Relaxed point defects in BiInO3 (R3c)

Each is one defect in a periodic cell, named by the atoms that it adds and removes. Nearby atoms may have rearranged, and its site needn't be the most stable one. Unless it was free, the lattice is the bulk crystal's, which may come from another functional.

Bi in place of one O atom (Bi13In12O35, charge +4, atomic moments summing to 0.8 μB), loosely relaxed in r2SCAN+rVV10:
60
Lattice="5.8424 -6.7462 -4.8165 -2.9212 8.4328 -4.8165 5.8424 6.7462 4.8165" pbc="T T T"
O 3.646 0.136 -8.189
O 3.856 3.113 -8.168
Bi 2.784 2.884 -6.38
In 3.492 0.092 -6.154
O 5.144 -1.26 -5.837
O 4.988 1.481 -5.72
O 4.305 5.291 -5.739
O 1.79 6.39 -5.495
Bi 5.935 3.484 -4.805
In 5.891 0.183 -4.163
In 8.751 5.02 -4.06
In 2.997 5.224 -4.025
O 4.227 -0.792 -3.15
O 6.426 1.982 -3.23
O 4.125 3.637 -3.239
O 1.107 4.659 -3.217
O 1.37 8.852 -3.187
O 7.189 -1.151 -3.128
O 0.59 1.91 -3.114
O 6.895 4.697 -3.053
O 3.479 7.015 -3.147
O 3.954 9.673 -3.089
O 3.275 -3.35 -2.972
O 7.245 8.75 -2.991
Bi 0.389 6.801 -2.665
Bi 5.61 -2.623 -2.622
Bi 2.849 1.769 -2.403
Bi 2.844 11.753 -2.393
Bi 8.781 1.597 -2.317
Bi 5.853 6.758 -2.343
In 5.745 3.391 -1.66
In 8.743 -1.732 -1.582
In -0.036 3.47 -1.623
In 2.986 8.465 -1.572
In 2.784 -1.648 -1.481
O 1.906 3.025 -0.852
O 1.656 6.993 -0.86
O 4.454 1.985 -0.766
O 4.484 11.957 -0.755
O 8.31 0.121 -0.667
O 2.211 0.219 -0.721
O 10.277 2.133 -0.679
O 5.232 5.264 -0.744
O 7.405 6.917 -0.71
O 4.86 8.065 -0.67
O 2.313 10.261 -0.724
O 1.865 12.995 -0.744
O 7.496 2.792 -0.577
Bi 11.666 0.019 -0.019
Bi 5.857 0.181 0.024
Bi 3.007 5.11 0.013
Bi 5.73 10.134 0.025
Bi 8.477 4.596 0.213
In 2.888 1.776 0.776
In 8.765 1.547 0.881
In 5.847 6.797 0.866
O 4.271 10.343 1.584
O 3.448 3.611 1.653
O 7.108 5.307 1.74
O 3.962 6.37 1.713

Bi in place of one In atom (Bi13In11O36, charge +2), loosely relaxed in r2SCAN+rVV10:
60
Lattice="5.8424 -6.7462 -4.8165 -2.9212 8.4328 -4.8165 5.8424 6.7462 4.8165" pbc="T T T"
O 3.489 0.209 -8.01
O 3.924 2.918 -8.006
Bi 2.917 1.685 -6.543
O 5.282 -1.516 -5.565
O 4.746 1.245 -5.611
O 2.373 3.482 -5.612
O 4.518 5.32 -5.575
O 1.905 6.25 -5.587
Bi 2.934 -1.718 -4.785
Bi 5.866 3.406 -4.791
Bi 2.933 8.447 -4.796
In 5.837 0 -4.014
In 2.935 5.046 -4.026
In 8.743 5.066 -4.027
O 3.501 -3.191 -3.178
O 3.954 -0.442 -3.156
O 0.552 1.857 -3.157
O 6.416 1.86 -3.184
O 4.245 3.633 -3.162
O 1.051 4.608 -3.157
O 6.839 4.641 -3.188
O 1.323 8.662 -3.169
O 7.192 8.683 -3.195
O 3.951 9.665 -3.167
O 7.16 -1.419 -3.146
O 3.479 6.895 -3.131
Bi 5.87 -3.26 -2.435
Bi 2.93 1.688 -2.385
Bi 8.754 1.676 -2.394
Bi 0.095 6.66 -2.433
Bi 5.709 6.716 -2.428
Bi 2.933 11.813 -2.4
In 2.923 -1.689 -1.611
In 8.775 -1.685 -1.6
In 0.009 3.361 -1.595
In 5.85 3.367 -1.615
In 2.9 8.446 -1.602
O 4.543 1.932 -0.753
O 10.376 1.926 -0.751
O 7.75 2.939 -0.766
O 5.301 5.258 -0.777
O 1.553 7.019 -0.766
O 7.477 7.071 -0.78
O 2.348 10.313 -0.763
O 1.921 13.083 -0.762
O 2.338 0.167 -0.749
O 8.208 0.175 -0.739
O 1.898 2.917 -0.721
O 4.806 7.996 -0.75
O 4.514 12.086 -0.736
Bi 2.918 5.034 0.035
Bi 5.769 10.119 0.044
In 2.949 1.671 0.796
In 8.76 1.699 0.788
In 5.82 6.75 0.803
O 7.163 5.345 1.644
O 3.491 3.539 1.659
O 3.933 6.297 1.658
O 4.239 10.408 1.663
Bi 5.85 6.755 4.671

Bi in place of one In atom (Bi13In11O36, charge +1, atomic moments summing to 0.9 μB), loosely relaxed in r2SCAN+rVV10:
60
Lattice="5.8424 -6.7462 -4.8165 -2.9212 8.4328 -4.8165 5.8424 6.7462 4.8165" pbc="T T T"
O 3.525 0.2 -8.015
O 3.913 2.952 -8.023
Bi 2.919 1.687 -6.429
O 5.296 -1.513 -5.578
O 4.935 1.262 -5.613
O 2.269 3.646 -5.622
O 4.511 5.327 -5.583
O 1.906 6.341 -5.594
Bi 5.89 3.414 -4.794
In 5.855 0.005 -4.024
In 2.921 5.066 -4.038
In 8.76 5.075 -4.013
O 3.492 -3.209 -3.157
O 3.945 -0.433 -3.189
O 0.559 1.844 -3.172
O 6.43 1.869 -3.177
O 4.242 3.631 -3.192
O 1.038 4.596 -3.17
O 6.868 4.633 -3.156
O 3.46 6.913 -3.159
O 1.326 8.696 -3.163
O 7.167 8.656 -3.202
O 3.954 9.675 -3.153
O 7.17 -1.395 -3.144
Bi 5.849 -3.26 -2.435
Bi 2.917 1.688 -2.386
Bi 8.758 1.675 -2.389
Bi 0.102 6.688 -2.427
Bi 5.741 6.697 -2.428
Bi 2.927 11.804 -2.39
In 2.918 -1.677 -1.621
In 8.771 -1.687 -1.605
In 0.005 3.363 -1.609
In 5.839 3.359 -1.621
In 2.919 8.441 -1.608
O 2.34 0.175 -0.759
O 4.521 1.94 -0.759
O 7.733 2.923 -0.752
O 5.236 5.218 -0.779
O 7.39 6.9 -0.789
O 1.619 6.988 -0.768
O 4.815 7.976 -0.764
O 1.906 13.058 -0.751
O 8.208 0.172 -0.748
O 10.368 1.944 -0.744
O 1.895 2.922 -0.746
O 2.374 10.296 -0.739
O 4.523 12.087 -0.74
Bi 5.843 0.023 0.013
Bi 2.919 5.041 0.02
Bi 8.775 5 0.021
Bi 5.766 10.126 0.032
In 2.927 1.682 0.796
In 8.762 1.679 0.798
In 5.822 6.726 0.795
O 7.162 5.309 1.643
O 3.488 3.536 1.666
O 3.94 6.295 1.656
O 4.232 10.403 1.679
Bi 5.841 6.753 4.742

In in place of one O atom (Bi12In13O35, charge +1), loosely relaxed in r2SCAN+rVV10:
60
Lattice="5.8424 -6.7462 -4.8165 -2.9212 8.4328 -4.8165 5.8424 6.7462 4.8165" pbc="T T T"
O 3.502 0.342 -8.002
O 4.049 3.021 -8.015
In 3.054 1.647 -6.338
In 1.248 3.628 -6.294
O 4.546 5.386 -5.662
O 1.872 5.894 -5.69
O 4.92 1.188 -5.563
O 5.454 -1.558 -5.382
Bi 5.895 3.392 -4.902
In 5.868 0.069 -3.979
In 2.899 5.03 -4.006
In 8.683 5.224 -3.958
O 4.208 3.559 -3.319
O 6.736 4.687 -3.277
O 3.832 9.601 -3.31
O 6.484 1.953 -3.231
O 3.491 6.862 -3.202
O 1.287 8.586 -3.216
O 7.061 8.774 -3.195
O 7.265 -1.275 -3.115
O 0.527 1.732 -3.108
O 0.99 4.548 -3.144
O 3.487 -3.451 -3.044
O 4.059 -0.444 -3.015
Bi 6.246 -3.152 -2.661
Bi 8.781 1.879 -2.458
Bi 5.829 6.76 -2.482
Bi 2.902 1.568 -2.429
O 9.614 4.202 -2.371
Bi 0.05 6.634 -2.371
Bi 2.949 11.861 -2.355
In 2.928 -1.755 -1.68
In 5.782 3.382 -1.706
In 2.879 8.414 -1.703
In 8.867 -1.558 -1.633
In 0.075 3.364 -1.564
O 8.085 0.271 -0.905
O 7.53 6.776 -0.856
O 2.369 0.106 -0.771
O 4.585 1.881 -0.801
O 10.329 2.016 -0.779
O 1.959 2.88 -0.766
O 7.667 3.016 -0.779
O 5.219 5.22 -0.847
O 1.651 6.995 -0.771
O 4.791 7.901 -0.819
O 1.921 13.118 -0.763
O 2.432 10.237 -0.66
O 4.453 12.115 -0.675
Bi 8.905 4.933 -0.231
Bi 5.797 -0.047 -0.068
Bi 0.1 0.12 0.023
Bi 3.002 5.129 -0.041
Bi 5.16 9.88 0.279
In 8.634 1.651 0.637
In 5.94 6.637 0.744
In 3.022 1.691 0.754
O 3.993 6.333 1.566
O 3.474 3.575 1.65
O 7.152 5.198 1.669

In in place of one O atom (Bi12In13O35, charge +3), loosely relaxed in r2SCAN+rVV10:
60
Lattice="5.8424 -6.7462 -4.8165 -2.9212 8.4328 -4.8165 5.8424 6.7462 4.8165" pbc="T T T"
O 3.566 0.221 -8.031
O 3.896 2.962 -7.984
In 2.989 1.614 -6.55
O 4.911 1.219 -5.686
O 4.523 5.226 -5.665
O 5.299 -1.564 -5.607
O 1.979 6.184 -5.643
Bi 5.822 3.338 -4.837
In 1.935 2.851 -4.442
In 5.843 0.004 -4.084
In 8.643 5.201 -3.976
In 3.11 5.344 -4.019
O 4.229 3.625 -3.365
O 7.186 8.678 -3.259
O 3.508 -3.197 -3.191
O 7.104 -1.455 -3.152
O 0.599 1.79 -3.164
O 6.375 1.858 -3.174
O 1.341 4.496 -3.184
O 6.796 4.642 -3.218
O 3.628 7.126 -3.249
O 3.948 9.78 -3.216
O 3.99 -0.446 -3.126
O 1.311 8.69 -3.125
Bi 5.907 -3.224 -2.569
Bi 8.749 1.686 -2.438
Bi 0.029 6.656 -2.441
Bi 5.884 6.793 -2.412
Bi 3.054 1.503 -2.132
In 0.056 3.342 -1.691
In 5.862 3.419 -1.66
In 2.833 8.368 -1.677
In 3.005 -1.737 -1.626
In 8.746 -1.663 -1.616
O 8.136 0.222 -0.828
O 10.364 1.937 -0.831
O 7.764 2.988 -0.809
O 5.198 5.235 -0.805
O 1.623 6.913 -0.786
O 7.433 6.93 -0.809
O 4.73 7.966 -0.771
O 4.445 12.258 -0.754
O 1.861 13.077 -0.764
O 1.86 2.826 -0.655
O 2.82 10.23 -0.66
O 2.51 0.082 -0.627
O 4.561 2.076 -0.639
Bi 5.023 10.186 -0.31
Bi 0.019 0.076 -0.063
Bi 5.872 0.18 -0.021
Bi 2.933 5.005 -0.032
Bi 8.772 5.033 -0.016
In 8.791 1.707 0.737
In 5.803 6.724 0.76
In 2.906 1.703 0.957
O 7.15 5.317 1.643
O 3.896 6.3 1.618
O 3.501 3.574 1.696
O 4.253 10.547 1.656
Bi 5.83 3.528 2.342

In in place of one O atom (Bi12In13O35, charge +5), loosely relaxed in r2SCAN+rVV10:
60
Lattice="5.8424 -6.7462 -4.8165 -2.9212 8.4328 -4.8165 5.8424 6.7462 4.8165" pbc="T T T"
O 3.606 0.124 -8.096
O 3.693 3.035 -7.507
In 1.604 3.803 -6.897
In 3.095 1.28 -6.447
O 1.781 5.499 -5.691
O 4.954 1.184 -5.611
O 5.349 -1.58 -5.476
O 4.534 5.632 -5.501
Bi 5.815 3.43 -4.9
Bi 2.964 -1.727 -4.816
In 8.719 5.06 -4.07
In 5.783 0.094 -4.005
In 2.957 5.139 -3.929
O 3.409 -3.344 -3.287
O 6.393 1.994 -3.266
O 4.122 3.548 -3.285
O 6.742 4.771 -3.29
O 3.803 9.731 -3.304
O 7.336 -0.984 -3.128
O 0.555 1.772 -3.078
O 3.457 6.98 -3.105
O 1.266 8.668 -3.09
O 7.004 8.82 -3.082
O 3.976 -0.51 -3.047
O 1.123 4.465 -3.032
Bi 6.68 -2.941 -2.69
Bi 8.685 1.686 -2.59
Bi 0.173 6.581 -2.362
Bi 5.763 6.784 -2.429
Bi 2.895 1.643 -2.28
In 5.795 3.429 -1.715
In 2.94 -1.801 -1.618
In 2.897 8.508 -1.59
In 8.971 -1.477 -1.483
In -0.038 3.275 -1.488
O 7.759 3.071 -0.985
O 7.953 0.257 -0.89
O 10.259 1.794 -0.891
O 4.519 11.862 -0.898
O 5.201 5.305 -0.849
O 7.425 6.981 -0.76
O 2.257 10.352 -0.761
O 2.097 13.269 -0.765
O 4.549 1.995 -0.669
O 1.704 6.972 -0.74
O 2.38 0.008 -0.63
O 1.764 2.691 -0.556
O 4.759 8.106 -0.635
Bi 0.114 0.032 -0.011
Bi 5.717 0.048 0.014
Bi 2.974 5.185 -0.046
Bi 5.745 9.979 0.217
In 8.562 1.678 0.494
In 5.904 6.688 0.801
In 2.916 1.619 0.891
O 7.198 5.213 1.634
O 4.033 6.211 1.597
O 4.241 10.397 1.643
O 3.012 3.531 1.832
Bi 5.88 3.38 2.371

In in place of one O atom (Bi12In13O35, charge -1), loosely relaxed in r2SCAN+rVV10:
60
Lattice="5.8424 -6.7462 -4.8165 -2.9212 8.4328 -4.8165 5.8424 6.7462 4.8165" pbc="T T T"
Bi 2.949 1.748 -9.542
O 3.576 0.222 -7.95
O 4.025 3.003 -8.033
In 1.636 3.414 -6.166
In 3.13 1.287 -6.115
O 5.16 1.218 -5.669
O 4.496 5.402 -5.659
O 5.471 -1.483 -5.521
O 7.716 6.33 -5.488
O 1.754 6.552 -5.377
Bi 5.851 3.442 -4.921
In 2.868 5.133 -4.151
In 5.878 0.07 -4.009
In 8.714 5.124 -3.946
O 4.161 3.638 -3.346
O 3.566 -3.223 -3.21
O 3.959 -0.357 -3.201
O 6.47 1.971 -3.242
O 1.002 4.495 -3.229
O 6.745 4.672 -3.238
O 3.482 6.94 -3.227
O 1.35 8.737 -3.22
O 0.419 1.709 -3.116
O 7.108 8.796 -3.106
O 3.942 9.77 -3.057
O 7.249 -1.121 -3.024
Bi 6.17 -3.314 -2.786
Bi 2.828 1.662 -2.516
Bi 0.175 6.658 -2.458
Bi 5.811 6.726 -2.509
Bi 8.779 1.77 -2.365
O 9.629 4.003 -2.404
Bi 2.92 11.834 -2.348
In 2.929 -1.702 -1.713
In 5.757 3.373 -1.725
In 2.92 8.454 -1.674
In 8.82 -1.608 -1.603
In 0.024 3.373 -1.604
O 4.49 1.906 -0.885
O 5.096 5.188 -0.888
O 7.394 6.556 -0.909
O 2.271 0.161 -0.85
O 1.927 2.916 -0.847
O 1.745 6.972 -0.814
O 4.817 7.871 -0.82
O 8.266 0.238 -0.746
O 10.373 2.003 -0.687
O 7.625 2.923 -0.745
O 4.454 12.114 -0.741
O 2.367 10.257 -0.647
Bi 8.898 4.848 -0.181
Bi 5.785 -0.014 -0.066
Bi 2.922 5.101 0.021
Bi 5.282 9.912 0.149
In 2.966 1.693 0.673
In 5.902 6.593 0.717
In 8.681 1.696 0.784
O 7.156 5.158 1.608
O 4.032 6.242 1.614
O 3.368 3.519 1.687

In in place of one O atom (Bi12In13O35, charge -3), loosely relaxed in r2SCAN+rVV10:
60
Lattice="5.8424 -6.7462 -4.8165 -2.9212 8.4328 -4.8165 5.8424 6.7462 4.8165" pbc="T T T"
O 3.944 2.845 -8.342
O 3.739 0.118 -8.117
In 2.978 1.339 -6.529
In 2.227 3.727 -5.892
O 4.937 1.262 -5.59
O 5.41 -1.412 -5.549
O 1.473 6.777 -5.05
Bi 5.765 3.58 -4.766
O 4.923 5.767 -4.813
Bi 2.839 8.426 -4.731
In 5.852 0.116 -4.002
In 8.803 5.035 -3.989
In 2.854 5.187 -3.9
O 7.124 8.299 -3.452
Bi 6.067 -3.353 -3.299
O 3.648 -3.239 -3.269
O 3.969 -0.446 -3.221
O 0.55 1.763 -3.194
O 6.511 1.95 -3.151
O 6.893 4.645 -3.09
O 0.742 4.667 -3.137
O 1.443 9.004 -3.109
O 4.325 3.657 -3.048
O 7.032 -1.27 -2.906
O 3.327 6.951 -2.931
O 4.151 9.758 -2.874
Bi 2.892 1.682 -2.652
Bi 5.753 6.612 -2.613
Bi 8.759 1.751 -2.383
O 9.637 3.925 -2.386
Bi 0.152 6.777 -2.406
Bi 2.936 11.775 -2.407
In 2.979 -1.694 -1.755
In 8.737 -1.644 -1.562
In 5.841 3.309 -1.563
In 0.037 3.387 -1.622
In 2.969 8.492 -1.484
O 2.267 0.226 -1.033
O 2.082 2.978 -1.046
O 7.458 6.6 -0.917
O 4.477 12.096 -0.895
O 8.28 0.286 -0.813
O 4.563 1.766 -0.847
O 1.891 12.932 -0.791
O 10.479 1.896 -0.716
O 7.707 2.864 -0.661
O 4.885 7.886 -0.733
O 5.108 5.056 -0.646
O 1.715 7.072 -0.594
O 2.361 10.285 -0.599
Bi 8.904 4.89 -0.238
Bi 2.933 5.106 0.044
Bi 5.53 10.037 -0.027
In 2.929 1.648 0.573
In 5.914 6.621 0.702
In 8.849 1.573 0.856
O 7.128 5.139 1.614
O 2.988 3.477 1.691
O 4.014 6.187 1.67
Bi 5.871 6.671 4.581

In in place of one O atom (Bi12In13O35, charge +2, atomic moments summing to 0.8 μB), loosely relaxed in r2SCAN+rVV10:
60
Lattice="5.8424 -6.7462 -4.8165 -2.9212 8.4328 -4.8165 5.8424 6.7462 4.8165" pbc="T T T"
O 3.526 0.197 -7.991
O 3.894 2.955 -7.944
In 3.023 1.624 -6.475
O 5.293 -1.608 -5.653
O 4.961 1.164 -5.714
O 4.512 5.291 -5.629
O 1.914 6.108 -5.592
Bi 5.842 3.361 -4.817
In 1.834 2.93 -4.489
In 5.853 -0.008 -4.11
In 8.7 5.145 -4.007
In 3.148 5.351 -3.952
O 3.898 9.81 -3.277
O 3.498 -3.209 -3.191
O 7.087 -1.469 -3.163
O 6.381 1.842 -3.178
O 4.299 3.711 -3.218
O 6.861 4.633 -3.195
O 3.643 7.166 -3.219
O 1.298 8.648 -3.154
O 7.157 8.704 -3.222
O 4.013 -0.464 -3.141
O 0.76 1.706 -3.06
O 1.445 4.513 -3.017
Bi 5.89 -3.242 -2.51
Bi 8.758 1.691 -2.487
Bi 0.045 6.607 -2.466
Bi 5.914 6.77 -2.399
Bi 3.077 1.564 -2.151
In 0.059 3.309 -1.731
In 2.815 8.414 -1.654
In 2.983 -1.708 -1.637
In 8.727 -1.634 -1.611
In 5.881 3.422 -1.64
O 8.115 0.254 -0.86
O 10.366 1.914 -0.875
O 7.803 3.004 -0.843
O 5.226 5.23 -0.757
O 1.646 6.885 -0.804
O 7.43 6.961 -0.792
O 2.412 10.323 -0.771
O 4.397 12.315 -0.751
O 4.727 7.927 -0.74
O 1.836 13.136 -0.735
O 2.507 0.105 -0.643
O 4.601 2.091 -0.567
O 1.877 2.832 -0.64
Bi 5.123 10.192 -0.611
Bi 2.937 4.983 -0.052
Bi 0.015 0.034 -0.017
Bi 5.833 0.168 -0.031
Bi 8.767 5.051 -0.005
In 8.778 1.71 0.699
In 5.82 6.729 0.789
In 2.892 1.678 0.952
O 4.353 10.434 1.432
O 7.179 5.326 1.632
O 3.897 6.301 1.626
O 3.451 3.56 1.728
Bi 5.737 3.516 2.351

In in place of one O atom (Bi12In13O35, charge +4, atomic moments summing to 0.8 μB), loosely relaxed in r2SCAN+rVV10:
60
Lattice="5.8424 -6.7462 -4.8165 -2.9212 8.4328 -4.8165 5.8424 6.7462 4.8165" pbc="T T T"
O 3.571 0.184 -8.065
O 3.907 3 -8.007
In 3.043 1.622 -6.669
O 4.9 1.221 -5.715
O 4.498 5.221 -5.705
O 1.976 6.175 -5.679
O 5.257 -1.576 -5.587
Bi 5.794 3.332 -4.893
Bi 2.936 -1.67 -4.815
In 1.905 2.652 -4.388
In 5.848 0.022 -4.09
In 3.051 5.302 -4.067
In 8.579 5.179 -3.975
O 4.078 3.499 -3.54
O 3.491 -3.147 -3.26
O 1.268 4.422 -3.302
O 6.67 4.694 -3.269
O 7.221 8.709 -3.29
O 7.132 -1.45 -3.187
O 6.363 1.894 -3.203
O 3.672 7.033 -3.197
O 3.986 9.727 -3.194
O 4.01 -0.449 -3.127
O 1.321 8.654 -3.104
O 0.591 1.734 -3.028
Bi 5.915 -3.205 -2.615
Bi 8.763 1.686 -2.451
Bi 0.019 6.636 -2.456
Bi 5.831 6.862 -2.352
Bi 3.09 1.491 -2.071
In 0.056 3.346 -1.67
In 5.913 3.423 -1.669
In 3.004 -1.732 -1.622
In 8.744 -1.672 -1.6
In 2.821 8.355 -1.645
O 8.126 0.22 -0.826
O 10.371 1.914 -0.844
O 7.81 3.007 -0.832
O 5.321 5.264 -0.801
O 1.603 6.874 -0.796
O 4.455 12.253 -0.754
O 1.88 13.093 -0.778
O 4.684 7.954 -0.698
O 2.817 10.243 -0.666
O 2.543 0.077 -0.576
O 4.626 2.079 -0.624
O 1.894 2.864 -0.637
O 7.47 7.337 -0.61
Bi 5.033 10.218 -0.285
Bi 0.009 0.072 -0.126
Bi 5.904 0.16 0.004
Bi 2.946 5.002 -0.016
In 8.803 1.721 0.72
In 5.779 6.72 0.832
In 2.939 1.698 0.986
O 3.523 3.571 1.705
O 7.153 5.34 1.678
O 3.886 6.288 1.652
O 4.223 10.547 1.663
Bi 5.842 3.515 2.343

In in place of one O atom (Bi12In13O35, charge -2, atomic moments summing to 0.8 μB), loosely relaxed in r2SCAN+rVV10:
60
Lattice="5.8424 -6.7462 -4.8165 -2.9212 8.4328 -4.8165 5.8424 6.7462 4.8165" pbc="T T T"
O 3.923 2.877 -8.267
O 3.716 0.138 -8.097
In 3.029 1.334 -6.455
In 2.124 3.728 -5.977
O 5.443 -1.439 -5.562
O 5.005 1.241 -5.65
O 1.59 6.668 -5.11
O 4.856 5.707 -4.874
Bi 5.79 3.567 -4.795
Bi 2.85 8.431 -4.751
In 5.855 0.118 -4.016
In 8.778 5.055 -3.976
In 2.908 5.209 -3.92
Bi 6.117 -3.298 -3.285
O 3.652 -3.239 -3.254
O 7.152 8.426 -3.346
O 3.973 -0.451 -3.226
O 0.536 1.739 -3.191
O 6.477 1.963 -3.171
O 0.909 4.591 -3.169
O 4.241 3.647 -3.118
O 6.859 4.639 -3.104
O 1.404 8.92 -3.115
O 3.379 6.989 -2.965
O 7.05 -1.225 -2.907
O 4.097 9.793 -2.902
Bi 2.879 1.652 -2.596
Bi 5.779 6.656 -2.586
Bi 8.76 1.761 -2.359
O 9.66 3.932 -2.415
Bi 0.178 6.745 -2.423
Bi 2.933 11.804 -2.389
In 2.992 -1.716 -1.741
In 8.733 -1.64 -1.556
In 5.81 3.326 -1.601
In 0.044 3.374 -1.644
In 2.958 8.5 -1.505
O 2.297 0.173 -0.962
O 2.039 2.925 -0.992
O 7.459 6.604 -0.916
O 4.466 12.098 -0.873
O 8.277 0.274 -0.777
O 4.546 1.811 -0.824
O 4.894 7.896 -0.759
O 10.451 1.925 -0.719
O 7.689 2.878 -0.683
O 5.099 5.104 -0.722
O 1.87 12.963 -0.746
O 1.73 7.046 -0.631
O 2.351 10.288 -0.6
Bi 8.907 4.88 -0.225
Bi 2.932 5.109 0.035
Bi 5.493 10.01 -0.004
In 2.92 1.638 0.619
In 5.915 6.608 0.705
In 8.817 1.607 0.852
O 7.147 5.126 1.598
O 2.938 3.474 1.721
O 4.019 6.166 1.655
Bi 5.86 6.691 4.655

In in place of one Bi atom (Bi11In13O36, charge -2), relaxed in r2SCAN+rVV10:
60
Lattice="5.8424 -6.7462 -4.8165 -2.9212 8.4328 -4.8165 5.8424 6.7462 4.8165" pbc="T T T"
O 3.562 0.049 -7.834
O 3.997 3.035 -7.847
Bi 2.965 5.023 -7.207
In 2.931 1.678 -6.519
O 5.321 -1.522 -5.606
O 4.825 1.246 -5.579
O 2.39 3.538 -5.554
O 4.511 5.363 -5.573
O 1.87 6.302 -5.548
Bi 0.03 3.357 -4.854
Bi 5.843 3.394 -4.797
In 5.852 -0.004 -4.044
In 2.905 5.086 -4.029
In 8.779 5.07 -4.035
O 3.477 -3.216 -3.169
O 7.174 -1.416 -3.173
O 3.961 -0.473 -3.207
O 0.614 1.866 -3.211
O 6.33 1.868 -3.164
O 4.253 3.711 -3.159
O 1.006 4.606 -3.203
O 6.906 4.582 -3.156
O 3.465 6.942 -3.175
O 1.325 8.752 -3.16
O 3.943 9.654 -3.174
O 7.013 8.71 -2.955
Bi 2.98 1.67 -2.397
Bi 8.738 1.736 -2.382
Bi -0.057 6.735 -2.402
Bi 5.873 6.808 -2.367
Bi 2.882 11.761 -2.396
In 0.014 3.349 -1.654
In 2.919 -1.707 -1.63
In 8.771 -1.659 -1.621
In 5.827 3.422 -1.616
In 2.916 8.409 -1.623
O 2.56 0.187 -0.791
O 8.176 0.188 -0.766
O 10.236 2.122 -0.787
O 1.908 2.922 -0.801
O 2.365 10.241 -0.754
O 4.513 12.044 -0.782
O 1.812 12.868 -0.773
O 4.533 2.013 -0.739
O 7.673 2.933 -0.732
O 5.262 5.235 -0.692
O 1.621 7.021 -0.715
O 7.451 6.996 -0.741
O 4.812 7.974 -0.743
Bi 5.783 0.022 0.011
Bi 8.771 5.018 -0.004
Bi 2.931 5.082 -0.004
In 2.881 1.69 0.784
In 8.776 1.661 0.795
In 5.855 6.733 0.838
O 3.473 3.566 1.62
O 7.193 5.291 1.624
O 3.924 6.33 1.633
O 4.264 10.347 1.587
In 5.853 6.743 4.605

In in place of one Bi atom (Bi11In13O36, charge -1, atomic moments summing to 0.8 μB), loosely relaxed in r2SCAN+rVV10:
60
Lattice="5.8424 -6.7462 -4.8165 -2.9212 8.4328 -4.8165 5.8424 6.7462 4.8165" pbc="T T T"
O 3.923 2.996 -7.955
O 3.557 0.144 -7.949
Bi 2.948 5.045 -7.215
In 2.923 1.684 -6.496
O 5.308 -1.539 -5.576
O 4.801 1.225 -5.57
O 2.379 3.547 -5.575
O 4.533 5.351 -5.555
O 1.871 6.308 -5.552
Bi 2.934 -1.705 -4.808
Bi 0.018 3.366 -4.823
Bi 5.829 3.382 -4.79
Bi 2.883 8.433 -4.803
In 5.847 -0.001 -4.026
In 2.911 5.074 -4.025
In 8.779 5.089 -4.037
O 3.507 -3.222 -3.19
O 7.18 -1.409 -3.168
O 3.961 -0.461 -3.161
O 0.593 1.861 -3.194
O 6.384 1.865 -3.152
O 4.243 3.666 -3.154
O 1.02 4.598 -3.185
O 6.882 4.616 -3.182
O 3.459 6.936 -3.162
O 1.297 8.724 -3.164
O 3.937 9.684 -3.172
O 7.102 8.649 -3.114
Bi 2.921 1.683 -2.394
Bi 8.764 1.684 -2.403
Bi -0.032 6.735 -2.391
Bi 5.852 6.776 -2.379
In 2.912 -1.682 -1.61
In 8.79 -1.667 -1.609
In 0.002 3.336 -1.623
In 5.845 3.378 -1.613
In 2.906 8.446 -1.62
O 2.302 0.182 -0.774
O 8.148 0.182 -0.777
O 10.375 1.888 -0.78
O 4.513 1.951 -0.753
O 7.752 2.941 -0.76
O 1.916 2.951 -0.783
O 7.438 7.013 -0.756
O 2.331 10.313 -0.771
O 4.535 12.03 -0.783
O 1.94 13.106 -0.767
O 5.285 5.209 -0.715
O 1.604 7.041 -0.723
O 4.798 7.982 -0.749
Bi 2.924 5.084 0.003
In 2.876 1.691 0.791
In 8.782 1.652 0.784
In 5.856 6.733 0.815
O 3.481 3.561 1.645
O 7.199 5.298 1.626
O 3.94 6.317 1.633
O 4.253 10.372 1.63
Bi 5.839 3.372 2.408
In 5.84 6.742 4.786
